Relaxed structures from a DFT study of the aqueous cleavage of the Ge-Si bond of Ge(SiH3)(OH)2-SiH3 (a cluster model of SiGe) by H3PO4; 3 further explicit waters

They can include metastable forms and fragments. Learned potentials proposed many of the starting structures.

The reactants' complex (1 Ge, 17 H, 9 O, 1 P and 2 Si atoms, singlet), relaxed in B3LYP-D4 in a continuum of water:
30
pbc="F F F"
O 0.954 -0.145 -0.842
Ge -0.126 -1.611 -0.897
O -1.201 -1.252 0.581
Si 1.313 -3.44 -0.294
Si -1.564 -1.512 -2.826
O 2.053 0.349 1.429
P 1.076 0.669 2.618
O 0.049 -0.514 2.769
O 1.819 0.875 3.881
O 0.195 1.901 2.169
O 1.074 3.528 0.386
O -2.128 1.37 0.537
O -0.409 2.12 -1.416
H 0.5 0.68 -1.154
H 0.617 3.13 -0.395
H 2.038 -3.056 0.941
H 2.267 -3.697 -1.399
H 0.475 -4.639 -0.05
H -2.484 -2.674 -2.78
H -2.33 -0.244 -2.77
H -0.731 -1.565 -4.052
H -1.853 -1.951 0.759
H 2.023 3.43 0.208
H 1.618 0.165 0.522
H -0.447 -0.795 1.934
H 0.619 2.558 1.506
H -1.96 0.402 0.503
H -1.5 1.665 1.226
H -0.785 2.35 -2.279
H -1.17 1.903 -0.815

The products' complex (1 Ge, 17 H, 9 O, 1 P and 2 Si atoms, singlet), relaxed in B3LYP-D4 in a continuum of water:
30
pbc="F F F"
O -0.76 -1.663 1.123
Ge -0.732 -1.454 -0.654
O -2.469 -1.18 -0.94
Si 0.469 -3.077 -1.95
Si -2.025 2.652 -1.802
O 1.675 1.894 -0.074
P 1.482 0.693 -1.069
O 2.387 -0.512 -0.585
O 1.833 1.082 -2.45
O -0.005 0.228 -0.877
O -1.607 0.666 2.367
O 1.844 -1.131 1.909
O 0.972 1.397 2.39
H 0.156 -1.651 1.49
H -2.695 -1.153 -1.884
H 1.049 -2.36 -3.107
H 1.512 -3.646 -1.07
H -0.503 -4.107 -2.377
H -0.635 3.162 -1.821
H -2.391 2.219 -0.434
H -2.167 1.525 -2.754
H 1.391 1.738 0.886
H 2.264 -0.791 0.378
H 1.199 2.048 3.072
H -1.428 -0.215 1.961
H -2.005 0.475 3.23
H -2.94 3.747 -2.219
H 2.474 -1.569 2.501
H 1.661 -0.237 2.289
H -0.007 1.221 2.468

An intermediate (1 Ge, 17 H, 9 O, 1 P and 2 Si atoms, singlet), relaxed in B3LYP-D4 in a continuum of water:
30
pbc="F F F"
O -1.927 -0.374 1.699
Ge -1.356 -0.619 0.01
O -0.284 -2.037 0.302
Si -2.897 -0.653 -1.816
Si 0.499 -2.024 -2.923
O 2.236 0.352 -0.211
P 1.155 1.296 -0.636
O 1.334 2.76 -0.133
O -0.259 0.852 -0.166
O 1.129 1.514 -2.198
O 1.048 2.942 2.405
O 1.71 -1.196 1.713
O 0.267 0.4 3.168
H -2.699 0.213 1.758
H 0.736 2.059 2.724
H -4.098 0.11 -1.4
H -2.206 0 -2.947
H -3.22 -2.069 -2.083
H 1.745 -2.813 -3.296
H 0.969 -0.692 -3.529
H -0.373 -2.432 -4.1
H 0.055 -2.267 -0.619
H 0.347 3.567 2.648
H 2.031 -0.553 0.966
H 1.221 2.87 0.886
H 1.078 0.675 -2.721
H 1.229 -0.598 2.383
H 0.954 -1.686 1.235
H 0.184 0.23 4.119
H -0.608 0.171 2.765

An intermediate (1 Ge, 17 H, 9 O, 1 P and 2 Si atoms, singlet), relaxed in B3LYP-D4 in a continuum of water:
30
pbc="F F F"
O 0.525 0.284 1.163
Ge 0.403 1.09 -0.496
O -1.589 1.94 0.48
Si 1.119 3.376 -0.43
Si -0.866 -0.123 -2.129
O 2.542 -2.145 -0.525
P 3.117 -0.67 -0.414
O 2.097 0.294 -1.06
O 3.149 -0.316 1.142
O 4.479 -0.627 -0.992
O -2.433 -2.535 0.387
O -3.273 -0.033 1.083
O 0.287 -2.394 0.888
H 0.017 0.758 1.841
H -2.087 2.535 -0.102
H 1.478 3.686 0.976
H 2.3 3.546 -1.309
H 0.014 4.256 -0.878
H -2.322 0.081 -1.96
H -0.518 -1.557 -2.008
H -0.432 0.387 -3.454
H 1.682 -2.302 -0.031
H 0.285 -1.435 1.139
H 2.244 -0.056 1.455
H -2.965 -0.939 0.819
H -2.593 -2.766 -0.541
H -3.462 -0.095 2.032
H -2.225 1.204 0.716
H -1.454 -2.565 0.498
H 0.478 -2.878 1.706

A reactant or product on its own (1 Ge, 7 H, 6 O, 1 P and 1 Si atoms, singlet), relaxed in B3LYP-D4 in a continuum of water:
16
pbc="F F F"
O -0.439 -0.459 3.485
P 0.04 -0.624 2.101
O -0.499 -1.938 1.376
O 1.622 -0.69 2.053
O -0.405 0.492 1.111
Ge 0.196 0.898 -0.597
O 1.842 0.168 -0.513
O 0.582 2.631 -0.456
Si -1.392 0.126 -2.219
H -0.335 -2.767 1.858
H 1.973 -0.509 1.142
H 2.003 -0.505 -1.195
H -0.176 3.204 -0.658
H -2.629 0.899 -1.975
H -1.57 -1.319 -1.96
H -0.815 0.394 -3.553
